Relaxed crystal structures

MoSe2 (P63/mmc), relaxed in vdW-DF3-opt2:
{"group": "P6_3/mmc", "cell": {"a": 3.303, "c": 13.086}, "sites": [["Mo", "2b", 0, 0, 0.25], ["Se", "4f", "1/3", "2/3", 0.1221]]}

Ga2Te3 (Cc), relaxed in vdW-DF3-opt2:
{"group": "Cc", "cell": {"a": 7.266, "b": 12.641, "c": 7.256, "beta": 109.03}, "sites": [["Ga", "4a", 0, 0.088, 0], ["Ga", "4a", 0.0279, 0.2492, 0.505], ["Te", "4a", 0.1245, 0.418, 0.3527], ["Te", "4a", 0.1359, 0.269, 0.8939], ["Te", "4a", 0.1752, 0.0762, 0.3892]]}

HfSe2 (P-3m1), relaxed in vdW-DF3-opt2:
{"group": "P-3m1", "cell": {"a": 3.73, "c": 6.135}, "sites": [["Hf", "1a", 0, 0, 0], ["Se", "2d", "1/3", "2/3", 0.258]]}

InS (Pnnm), relaxed in vdW-DF3-opt2:
{"group": "Pnnm", "cell": {"a": 4.397, "b": 10.786, "c": 3.975}, "sites": [["In", "4g", 0.1185, 0.1201, 0], ["S", "4g", 0.009, 0.6506, 0]]}
